Relaxed surfaces of NTi2Hg2 (P-3m1)

Miller indices refer to the conventional cell with roughly a = 3.1 Å, c = 9.4 Å. A slab's termination, or an adsorbate's site, needn't be the most stable one. Unless it was free, the lattice is the bulk crystal's, which may come from another functional.

A (0001) slab (4 Hg, 2 N and 4 Ti atoms), relaxed in r2SCAN:
10
Lattice="3.1248 0 0 -1.5624 2.7062 0 0 0 30.6408" pbc="T T F"
Hg 0 1.804 7.308
Ti 1.562 0.902 9.615
N 0 0 10.682
Ti 0 1.804 11.748
Hg 1.562 0.902 14.045
Hg 0 1.804 16.596
Ti 1.562 0.902 18.892
N 0 0 19.959
Ti 0 1.804 21.026
Hg 1.562 0.902 23.333

A (01-11) slab (12 Hg, 6 N and 12 Ti atoms), relaxed in r2SCAN with the first 10 atoms held:
30
Lattice="3.1248 0 0 -1.5624 9.6268 0 0 0 29.264" pbc="T T F"
Hg 1.562 7.425 12.544
Ti 1.562 0.253 12.765
N 0 1.521 13.333
Ti 1.562 2.79 13.902
Hg 0 5.245 14.123
Hg 0 8.186 15.141
Ti 0 1.014 15.362
N 1.562 2.282 15.931
Ti 0 3.551 16.499
Hg 1.562 6.005 16.72
Hg 1.562 6.041 7.186
Ti -0.001 8.374 7.815
N 0 0 8.112
Hg 0 3.652 8.583
Ti 1.562 1.225 8.751
Hg 0 6.563 9.969
Ti 1.563 9.091 10.199
N 1.562 0.757 10.759
Ti 0 2.032 11.312
Hg 1.562 4.434 11.409
Hg 1.562 8.997 17.855
Ti 1.563 1.772 17.952
N 0 3.047 18.505
Ti 1.562 4.34 19.065
Hg 0 6.868 19.295
Ti 0 2.578 20.513
Hg 1.563 0.152 20.681
N 1.563 3.803 21.152
Ti 0.001 5.056 21.449
Hg 1.562 7.39 22.078

A (01-12) slab (12 Hg, 6 N and 12 Ti atoms), relaxed in r2SCAN:
30
Lattice="3.1248 0 0 0 10.7073 0 0 0 26.8626" pbc="T T F"
Hg 1.562 5.578 7.256
Hg 1.562 2.454 7.382
Ti 0 8.068 7.551
N 1.562 9.369 7.567
Ti 0 0.002 7.905
Hg 0 3.808 9.731
Ti 1.562 9.332 9.724
N 0 0.011 9.97
Hg 0 6.793 10.014
Ti 1.562 1.385 10.199
Ti 0 0.006 12.042
Hg 1.562 5.166 12.117
N 1.562 1.376 12.27
Hg 1.562 8.254 12.387
Ti 0 2.743 12.504
Ti 1.562 1.361 14.358
Hg 0 6.557 14.475
N 0 2.728 14.593
Hg 0 9.645 14.746
Ti 1.562 4.098 14.821
Ti 0 2.719 16.663
Hg 1.562 8.018 16.849
N 1.562 4.093 16.893
Hg 1.562 0.296 17.132
Ti 0 5.479 17.139
Ti 1.562 4.102 18.958
N 0 5.442 19.296
Ti 1.562 6.743 19.311
Hg 0 1.65 19.481
Hg 0 9.233 19.607

A (01-13) slab (12 Hg, 6 N and 12 Ti atoms), relaxed in r2SCAN:
30
Lattice="3.1248 0 0 -1.5624 12.2989 0 0 0 26.5778" pbc="T T F"
Hg 0 3.573 7.363
N 1.563 12.281 8.213
Ti 1.563 1.339 8.274
Hg 1.563 8.511 8.537
Ti 0 11.003 8.454
Hg 1.563 5.557 9.262
Ti 0 0.398 10.333
N 1.562 1.801 10.299
Ti 0 3.213 10.265
Hg 0.001 10.25 11.092
Hg 0 7.267 11.347
Ti 1.562 4.961 12.233
Ti 1.563 2.187 12.339
N 0 3.576 12.295
Hg 1.562 12.153 13.135
Hg 1.562 9.078 13.443
Ti 0 6.745 14.239
Ti 0 3.97 14.345
N 1.562 5.356 14.283
Hg 1.562 1.665 15.231
Hg -0.001 10.981 15.486
Ti 1.562 8.534 16.245
Ti 1.563 5.718 16.313
N 0 7.131 16.278
Hg 0 3.375 17.315
Hg 0 0.421 18.041
Ti 0 10.228 18.124
Ti 0 7.593 18.303
N 1.562 8.95 18.365
Hg 1.562 5.359 19.214

A (12-33) slab (22 Hg, 11 N and 22 Ti atoms), relaxed in r2SCAN:
55
Lattice="8.2676 0 0 -0.5905 9.7349 0 0 0 25.2254" pbc="T T F"
Hg 0.386 3.594 7.25
N 5.164 0.506 7.905
Ti 6.812 1.516 7.928
Hg 1.295 6.816 7.894
Ti 3.016 9.102 8.051
Hg 5.782 4.22 8.246
N 2.394 0.728 8.743
Hg 6.553 7.099 8.656
Ti 0.096 9.363 8.843
Ti 4.091 1.888 8.899
Hg 2.819 4.429 9.099
N 7.681 0.972 9.693
Ti 1.208 2.098 9.691
Ti 5.299 9.585 9.752
Hg 3.699 7.161 9.918
Hg -0.071 4.726 10.254
Ti 2.959 0.155 10.739
Ti 6.497 2.395 10.67
N 4.726 1.29 10.759
Hg 0.606 7.561 11.003
Hg 5.271 5.009 11.269
Ti -0.004 0.499 11.628
N 1.767 1.622 11.649
Ti 3.539 2.745 11.651
Hg 5.938 7.907 11.984
Hg 2.337 5.371 12.206
Ti 5.314 0.809 12.65
N 7.086 1.934 12.613
Ti 0.591 3.06 12.576
Hg 2.978 8.233 13.019
Hg 7.645 5.696 13.241
Ti 2.366 1.124 13.575
N 4.138 2.247 13.576
Ti 5.909 3.37 13.598
Hg 0.044 8.595 13.956
Hg 4.709 6.043 14.222
N 1.179 2.579 14.466
Ti 2.947 3.714 14.487
Ti 7.676 1.474 14.555
Hg 5.386 8.877 14.971
Hg 1.616 6.443 15.307
Ti 4.697 1.771 15.534
N 6.492 2.897 15.533
Ti 0.016 4.019 15.473
Hg 2.496 9.175 16.127
Ti 1.815 1.981 16.326
Ti 5.218 4.241 16.382
N 3.511 3.141 16.482
Hg 7.029 6.504 16.57
Hg -0.467 9.384 16.979
Ti 2.299 4.502 17.174
Ti 7.361 2.352 17.297
N 0.742 3.363 17.321
Hg 4.02 6.788 17.332
Hg 5.519 0.275 17.976

A (10-12) slab (12 Hg, 6 N and 12 Ti atoms), relaxed in r2SCAN with the first 17 atoms held:
30
Lattice="3.1248 0 0 0 10.7073 0 0 0 30.5412" pbc="T T F"
Ti 1.562 4.779 11.623
Ti 0 7.06 11.913
Hg 1.562 1.888 12.02
N 0 5.235 12.936
Hg 1.562 8.583 13.851
Ti 0 3.411 13.958
Ti 1.562 5.692 14.248
Hg 0 0.52 14.355
N 1.562 3.868 15.271
Hg 0 7.215 16.186
Ti 1.562 2.043 16.293
Ti 0 4.324 16.583
Hg 1.562 9.859 16.69
N 0 2.5 17.606
Hg 1.562 5.847 18.521
Ti 0 0.675 18.628
Ti 1.562 2.956 18.918
Hg 1.562 4.791 7.313
N 0 7.9 8.595
Ti 0 6.133 9.318
Ti 1.562 8.387 9.584
Hg 0 3.173 9.734
N 1.562 6.597 10.586
Hg 0 10.112 11.302
Hg 0 8.324 19.277
N 1.562 1.175 19.884
Ti 1.562 10.109 20.839
Hg 0 4.4 20.896
Ti 0 1.568 21.212
Hg 1.562 0.993 23.468

A (11-23) slab (16 Hg, 8 N and 16 Ti atoms), relaxed in r2SCAN:
40
Lattice="5.4124 0 0 2.7062 10.3596 0 0 0 25.4103" pbc="T T F"
Hg 1.057 0.767 7.482
Hg 1.845 3.705 7.631
Ti 6.502 6.458 7.565
N 2.733 7.336 7.974
Ti 4.354 8.323 8.315
Hg 3.72 0.089 8.752
Ti 3.609 5.744 8.877
Hg 4.52 3.007 8.976
N 5.385 6.803 9.237
Ti 7.183 7.761 9.767
Ti 6.287 5.141 10.13
Hg 1.814 2.376 10.523
Hg 3.596 9.898 10.597
N 2.696 6.09 10.666
Ti 4.526 7.056 11.109
Ti 3.62 4.432 11.532
Hg 4.535 1.661 11.926
N 5.418 5.406 12.02
Hg 6.274 9.184 12.051
Ti 1.809 6.358 12.49
Ti 6.31 3.758 12.921
Hg 1.845 0.931 13.359
N 2.7 4.71 13.391
Hg 3.583 8.455 13.484
Ti 4.499 5.683 13.878
Ti 3.592 3.059 14.301
N 5.422 4.026 14.744
Hg 4.523 0.218 14.813
Hg 6.305 7.739 14.887
Ti 1.832 4.975 15.28
Ti 0.936 2.354 15.643
N 2.733 3.313 16.173
Hg 3.599 7.109 16.434
Ti 4.51 4.372 16.534
Hg 4.399 10.026 16.658
Ti 3.765 1.793 17.095
N 5.386 2.779 17.436
Ti 1.617 3.658 17.845
Hg 6.273 6.41 17.779
Hg 7.062 9.348 17.929

A (10-11) slab (24 Hg, 12 N and 24 Ti atoms), relaxed in r2SCAN with the first 26 atoms held:
60
Lattice="6.2497 0 0 1.5624 9.6268 0 0 0 30.4351" pbc="T T F"
Hg 1.562 3.875 12.544
Hg 4.687 3.875 12.544
N 3.125 7.345 12.62
N 6.25 7.345 12.62
Hg 3.125 1.187 12.697
Hg 6.25 1.187 12.697
Ti 1.562 8.106 13.783
Ti 4.687 8.106 13.783
Ti 3.125 5.823 14.055
Ti 6.25 5.823 14.055
Hg 3.125 3.114 15.141
Hg 6.25 3.114 15.141
N 1.562 6.584 15.218
N 4.687 6.584 15.218
Hg 1.562 0.427 15.294
Hg 4.687 0.427 15.294
Ti 3.125 7.345 16.38
Ti 6.25 7.345 16.38
Ti 1.562 5.062 16.652
Ti 4.687 5.062 16.652
Hg 1.562 2.354 17.738
Hg 4.687 2.354 17.738
N 3.125 5.823 17.815
N 6.25 5.823 17.815
Hg 1.562 9.293 17.891
Hg 4.687 9.293 17.891
Hg 1.584 5.763 7.181
Hg 4.664 5.763 7.179
N 6.248 8.98 7.789
Ti 4.723 9.606 8.704
Ti 7.777 9.601 8.701
Ti 6.248 7.37 8.895
Ti 3.125 7.304 9.03
Hg 1.554 2.109 9.639
Hg 4.699 2.036 9.94
Hg 3.131 4.57 9.934
Hg 6.24 4.608 9.928
N 1.549 8.094 10.063
N 4.7 8.099 10.066
Ti 3.122 8.887 11.204
Ti 6.252 8.877 11.225
Ti 1.561 6.563 11.45
Ti 4.69 6.575 11.456
Ti 1.56 6.593 18.979
Ti 4.689 6.605 18.985
Ti 3.128 4.281 19.231
Ti 6.247 4.29 19.21
N 1.55 5.069 20.369
N 4.7 5.074 20.372
Hg 6.238 1.505 20.495
Hg 3.119 8.597 20.501
Hg 6.259 8.56 20.507
Hg 3.134 1.432 20.796
Ti 3.125 5.864 21.405
Ti 6.251 5.797 21.54
Ti 1.527 3.562 21.731
Ti 4.722 3.567 21.735
N 6.251 4.188 22.646
Hg 1.586 7.404 23.256
Hg 4.665 7.405 23.254

A (10-13) slab (12 Hg, 6 N and 12 Ti atoms), relaxed in r2SCAN with the first 17 atoms held:
30
Lattice="3.1248 0 0 1.5624 12.2989 0 0 0 29.9659" pbc="T T F"
Ti 1.562 3.168 11.575
Ti 3.125 5.352 12.293
Hg 3.125 8.266 12.452
N 3.125 3.367 12.95
Hg 1.562 10.767 13.448
Ti 3.125 1.382 13.607
Ti 1.562 3.566 14.326
Hg 1.562 6.48 14.485
N 1.562 1.581 14.983
Hg 3.125 8.98 15.481
Ti 3.125 11.894 15.64
Ti 3.125 1.779 16.359
Hg 3.125 4.693 16.517
N 1.562 12.093 17.016
Hg 1.562 7.194 17.514
Ti 1.562 10.108 17.673
Ti 3.125 12.292 18.391
Hg 1.563 3.869 7.421
N 3.125 6.818 9.215
Hg 3.125 1.863 9.49
Ti 3.125 4.932 9.578
Ti 1.563 7.097 10.273
N 1.563 5.145 10.91
Hg 1.563 0.186 11.437
Hg 1.562 2.916 18.583
N 3.125 10.357 18.995
Ti 3.125 8.426 19.576
Ti 1.563 10.498 20.363
Hg 3.124 1.085 20.575
Hg 3.125 9.528 22.472

A (21-33) slab (22 Hg, 11 N and 22 Ti atoms), relaxed in r2SCAN with the first 24 atoms held:
55
Lattice="8.2676 0 0 0.5905 9.7349 0 0 0 26.8432" pbc="T T F"
Hg 6.496 4.19 11.233
Ti 2.953 6.582 11.309
Hg 5.315 1.353 11.728
Ti 1.181 8.696 11.652
N 4.724 7.478 11.966
Hg 3.543 3.868 12.204
Ti 8.268 6.26 12.279
Ti 6.496 8.374 12.622
Hg 2.362 1.031 12.698
N 1.772 7.156 12.936
Hg 0.591 3.545 13.174
Ti 5.315 5.937 13.25
Ti 3.543 8.052 13.593
Hg 7.677 0.708 13.669
N 7.086 6.833 13.907
Hg 5.905 3.223 14.145
Ti 2.362 5.615 14.221
Hg 4.724 0.386 14.64
Ti 0.591 7.729 14.564
N 4.134 6.511 14.878
Hg 2.953 2.901 15.116
Ti 7.677 5.292 15.191
Ti 5.905 7.407 15.535
Hg 1.772 0.064 15.61
Hg 1.985 5.728 7.288
Hg 7.126 5.345 8.208
N 8.395 8.838 8.421
Ti 3.725 7.564 8.607
Ti 1.731 9.659 8.899
Hg 4.209 4.733 9.151
N 5.322 8.391 9.242
Hg 3.052 2.009 9.434
Ti 0.653 7.234 9.406
Ti 7.047 9.244 9.721
N 2.388 8.132 10.048
Hg 1.217 4.447 10.256
Ti 5.861 6.842 10.408
Hg 8.151 1.798 10.556
Ti 4.109 9.067 10.745
N 7.665 7.757 10.971
N 1.205 6.233 15.832
Ti 4.728 4.916 16.095
Hg 0.17 2.45 16.397
Ti 3.002 7.152 16.454
N 6.446 5.871 16.742
Hg 7.643 9.527 16.7
Ti 1.84 4.758 17.055
Ti 8.185 6.804 17.319
Hg 5.259 2.24 17.36
N 3.526 5.579 17.627
Hg 4.719 9.204 17.665
Ti 7.078 4.387 17.903
Ti 5.146 6.368 18.256
Hg 1.741 8.413 18.753
Hg 7.534 6.391 19.98

A (20-23) slab (18 Hg, 9 N and 18 Ti atoms), relaxed in r2SCAN with the first 23 atoms held:
45
Lattice="3.1248 0 0 1.5624 20.1821 0 0 0 28.1323" pbc="T T F"
Ti 1.562 5.676 11.576
Ti 3.125 7.975 11.601
N 3.125 16.916 11.589
Hg 3.125 0.165 12.111
Hg 1.562 2.85 12.305
N 3.125 6.281 12.827
Ti 3.125 15.222 12.815
Ti 1.562 17.522 12.84
Hg 1.562 9.712 13.35
Hg 3.125 12.397 13.544
Ti 3.125 4.587 14.054
Ti 1.562 6.886 14.079
N 1.562 15.828 14.066
Hg 3.125 19.259 14.588
Hg 3.125 1.761 14.783
N 1.562 5.192 15.305
Ti 1.562 14.134 15.292
Ti 3.125 16.433 15.317
Hg 3.125 8.623 15.827
Hg 1.562 11.308 16.022
Ti 1.562 3.499 16.531
N 3.125 14.739 16.544
Ti 3.125 5.798 16.556
Hg 1.562 5.165 7.3
N 3.125 8.405 8.201
Hg 3.125 14.77 8.517
Ti 3.125 6.743 9.134
Ti 1.562 9.012 9.123
N 1.562 18.015 9.47
Hg 3.125 3.844 9.895
N 1.562 7.358 10.338
Ti 1.562 16.321 10.377
Ti 3.125 18.593 10.398
Hg 3.125 10.94 10.587
Hg 1.563 13.437 11.09
Hg 1.562 18.154 17.155
Hg 1.563 0.514 17.543
Ti 3.125 13.077 17.634
N 3.125 4.136 17.723
Ti 1.562 15.319 17.757
Hg 1.562 7.466 18.348
Ti 3.125 2.475 18.859
Ti 1.563 4.681 18.989
Hg 3.125 15.113 20.063
Hg 3.125 4.384 21.293

A (10-13) slab (24 Hg, 12 N and 24 Ti atoms), relaxed in r2SCAN:
60
Lattice="3.1248 0 0 0 24.5978 0 0 0 26.8969" pbc="T T F"
N 0 24.258 7.571
Hg 1.562 7.453 7.837
Hg 0 19.621 7.938
Ti 1.562 10.302 8.152
Ti 0 22.482 8.213
Hg 0 15.339 8.343
Hg 1.562 3.149 8.531
Ti 1.562 0.178 8.556
Ti 0 12.453 8.817
N 0 10.52 9.47
N 1.562 22.821 9.466
Hg 0 5.587 9.775
Hg 1.562 17.814 9.829
Ti 0 8.528 10.032
Ti 1.562 20.781 10.094
Hg 0 1.392 10.784
Ti 1.562 10.744 10.826
Ti 0 23.009 10.837
Hg 1.562 13.733 10.858
N 1.562 8.746 11.435
N 0 21.02 11.483
Hg 1.562 3.805 11.874
Hg 0 16.117 11.896
Ti 1.562 6.74 12.03
Ti 0 19.022 12.081
Ti 0 8.926 12.815
Ti 1.562 21.212 12.857
Hg 1.562 24.19 12.945
Hg 0 11.88 12.952
N 0 6.942 13.427
N 1.562 19.236 13.47
Hg 1.562 14.299 13.945
Hg 0 1.989 13.952
Ti 0 4.966 14.04
Ti 1.562 17.252 14.082
Ti 1.562 7.157 14.816
Ti 0 19.439 14.867
Hg 1.562 10.062 15.001
Hg 0 22.373 15.023
N 1.562 5.158 15.414
N 0 17.432 15.462
Hg 0 12.445 16.039
Hg 1.562 0.189 16.113
Ti 1.562 3.17 16.06
Ti 0 15.435 16.07
Ti 0 5.397 16.803
Ti 1.562 17.65 16.865
Hg 0 8.364 17.068
Hg 1.562 20.591 17.122
N 0 3.357 17.43
N 1.562 15.659 17.427
Ti 1.562 13.726 18.08
Ti 0 1.402 18.341
Hg 0 23.029 18.366
Hg 1.562 10.839 18.554
Ti 1.562 3.696 18.684
Ti 0 15.876 18.745
Hg 1.562 6.558 18.959
Hg 0 18.725 19.06
N 1.562 1.921 19.326
